Relaxed crystal structures

NaAg7Au8F32 (I422), relaxed in PBE0:
{"group": "I422", "cell": {"a": 8.301, "c": 21.734}, "sites": [["Na", "2a", 0, 0, 0], ["Ag", "2b", 0, 0, 0.5], ["Ag", "4c", 0, 0.5, 0], ["Ag", "4d", 0, 0.5, 0.25], ["Ag", "4e", 0, 0, 0.2504], ["Au", "16k", 0.2476, 0.2494, 0.1241], ["F", "16k", 0.0836, 0.2493, 0.8139], ["F", "16k", 0.0841, 0.2523, 0.4376], ["F", "16k", 0.0849, 0.2425, 0.9383], ["F", "16k", 0.0857, 0.2491, 0.3135]]}

Ag7MgAu8F32 (I422), relaxed in PBE0:
{"group": "I422", "cell": {"a": 8.269, "c": 21.35}, "sites": [["Ag", "2a", 0, 0, 0], ["Ag", "4c", 0, 0.5, 0], ["Ag", "4d", 0, 0.5, 0.25], ["Ag", "4e", 0, 0, 0.2488], ["Mg", "2b", 0, 0, 0.5], ["Au", "16k", 0.2387, 0.2467, 0.6212], ["F", "16k", 0.0761, 0.2479, 0.3164], ["F", "16k", 0.0802, 0.2618, 0.9404], ["F", "16k", 0.0823, 0.2108, 0.4447], ["F", "16k", 0.0907, 0.2428, 0.8141]]}

SrAg7Au8F32 (I422), relaxed in PBE0:
{"group": "I422", "cell": {"a": 8.334, "c": 21.83}, "sites": [["Ag", "2a", 0, 0, 0], ["Ag", "4c", 0, 0.5, 0], ["Ag", "4d", 0, 0.5, 0.25], ["Ag", "4e", 0, 0, 0.2509], ["Sr", "2b", 0, 0, 0.5], ["Au", "16k", 0.2464, 0.2526, 0.8749], ["F", "16k", 0.0791, 0.2561, 0.9371], ["F", "16k", 0.0825, 0.2482, 0.8122], ["F", "16k", 0.0854, 0.2508, 0.3134], ["F", "16k", 0.0877, 0.2388, 0.4387]]}

CuF (Fm-3m), no spin, relaxed in PBE0:
{"group": "Fm-3m", "cell": {"a": 4.549}, "sites": [["Cu", "4a", 0, 0, 0], ["F", "4b", 0.5, 0.5, 0.5]]}

TlAg7Au8F32 (I422), relaxed in PBE0:
{"group": "I422", "cell": {"a": 8.408, "c": 22.047}, "sites": [["Tl", "2a", 0, 0, 0], ["Ag", "2b", 0, 0, 0.5], ["Ag", "4c", 0, 0.5, 0], ["Ag", "4d", 0, 0.5, 0.25], ["Ag", "4e", 0, 0, 0.2493], ["Au", "16k", 0.2419, 0.2505, 0.6275], ["F", "16k", 0.083, 0.2705, 0.9323], ["F", "16k", 0.0845, 0.2512, 0.3124], ["F", "16k", 0.0883, 0.2523, 0.8104], ["F", "16k", 0.091, 0.2409, 0.4351]]}

Ag7ZnAu8F32 (I422), relaxed in PBE0:
{"group": "I422", "cell": {"a": 8.262, "c": 21.419}, "sites": [["Ag", "2a", 0, 0, 0], ["Ag", "4c", 0, 0.5, 0], ["Ag", "4d", 0, 0.5, 0.25], ["Ag", "4e", 0, 0, 0.2487], ["Zn", "2b", 0, 0, 0.5], ["Au", "16k", 0.2387, 0.2481, 0.6215], ["F", "16k", 0.0775, 0.2466, 0.3165], ["F", "16k", 0.0786, 0.2609, 0.9398], ["F", "16k", 0.0838, 0.2133, 0.4445], ["F", "16k", 0.0891, 0.2453, 0.8138]]}

LiAg7Au8F32 (I422), relaxed in PBE0:
{"group": "I422", "cell": {"a": 8.275, "c": 21.597}, "sites": [["Li", "2a", 0, 0, 0], ["Ag", "2b", 0, 0, 0.5], ["Ag", "4c", 0, 0.5, 0], ["Ag", "4d", 0, 0.5, 0.25], ["Ag", "4e", 0, 0, 0.2509], ["Au", "16k", 0.2445, 0.2483, 0.123], ["F", "16k", 0.0809, 0.2484, 0.8151], ["F", "16k", 0.0827, 0.2551, 0.4383], ["F", "16k", 0.0849, 0.2335, 0.9404], ["F", "16k", 0.0879, 0.2481, 0.3137]]}

Ag7CuAu8F32 (I422), relaxed in PBE0:
{"group": "I422", "cell": {"a": 8.284, "c": 21.625}, "sites": [["Ag", "2a", 0, 0, 0], ["Ag", "4c", 0, 0.5, 0], ["Ag", "4d", 0, 0.5, 0.25], ["Ag", "4e", 0, 0, 0.2493], ["Cu", "2b", 0, 0, 0.5], ["Au", "16k", 0.245, 0.2488, 0.6232], ["F", "16k", 0.0815, 0.2488, 0.3149], ["F", "16k", 0.0824, 0.2551, 0.9382], ["F", "16k", 0.0854, 0.2344, 0.4402], ["F", "16k", 0.0873, 0.2482, 0.8135]]}

K30NaCuF32 (Pm-3m), no spin, relaxed in PBE0:
{"group": "Pm-3m", "cell": {"a": 10.647}, "sites": [["Cu", "1a", 0, 0, 0], ["Na", "1b", 0.5, 0.5, 0.5], ["K", "3d", 0.5, 0, 0], ["K", "3c", 0, 0.5, 0.5], ["K", "12i", 0, 0.2464, 0.2464], ["K", "12j", 0.5, 0.2523, 0.2523], ["F", "6e", 0.2318, 0, 0], ["F", "6f", 0.2635, 0.5, 0.5], ["F", "12h", 0.2492, 0.5, 0], ["F", "8g", 0.25, 0.25, 0.25]]}

BaAg7Au8F32 (I422), relaxed in PBE0:
{"group": "I422", "cell": {"a": 8.388, "c": 21.979}, "sites": [["Ag", "2a", 0, 0, 0], ["Ag", "4c", 0, 0.5, 0], ["Ag", "4d", 0, 0.5, 0.25], ["Ag", "4e", 0, 0, 0.2515], ["Ba", "2b", 0, 0, 0.5], ["Au", "16k", 0.2455, 0.2477, 0.8733], ["F", "16k", 0.081, 0.2492, 0.8116], ["F", "16k", 0.0819, 0.2514, 0.9361], ["F", "16k", 0.0885, 0.2523, 0.3118], ["F", "16k", 0.0878, 0.2528, 0.4359]]}

LiAg7Au8F32 (C2), no spin, relaxed in PBE0:
{"group": "I2", "cell": {"a": 8.299, "b": 8.35, "c": 21.688, "beta": 90.37}, "sites": [["Li", "2a", 0, 0.103, 0], ["Ag", "2b", 0, 0.0039, 0.5], ["Ag", "2a", 0, 0.5226, 0], ["Ag", "2b", 0, 0.4935, 0.5], ["Ag", "4c", 0.0032, 0.4975, 0.25], ["Ag", "4c", -0.003, -0.0018, 0.2504], ["Au", "4c", 0.2361, 0.2484, 0.1214], ["Au", "4c", 0.7462, 0.7517, 0.1255], ["Au", "4c", 0.7451, 0.2473, 0.1222], ["Au", "4c", 0.2467, 0.7489, 0.1275], ["F", "4c", 0.0862, 0.2492, 0.8166], ["F", "4c", 0.9147, 0.7445, 0.8091], ["F", "4c", 0.761, 0.079, 0.8182], ["F", "4c", 0.251, 0.9145, 0.8116], ["F", "4c", 0.0916, 0.2525, 0.4358], ["F", "4c", 0.9248, 0.7465, 0.4388], ["F", "4c", 0.7576, 0.0881, 0.4372], ["F", "4c", 0.2616, 0.9182, 0.4386], ["F", "4c", 0.093, 0.2505, 0.9418], ["F", "4c", 0.922, 0.7485, 0.933], ["F", "4c", 0.7934, 0.0922, 0.9435], ["F", "4c", 0.2605, 0.9185, 0.9355], ["F", "4c", 0.0838, 0.2497, 0.311], ["F", "4c", 0.9155, 0.7456, 0.3147], ["F", "4c", 0.7483, 0.0845, 0.3131], ["F", "4c", 0.242, 0.9065, 0.3145]]}
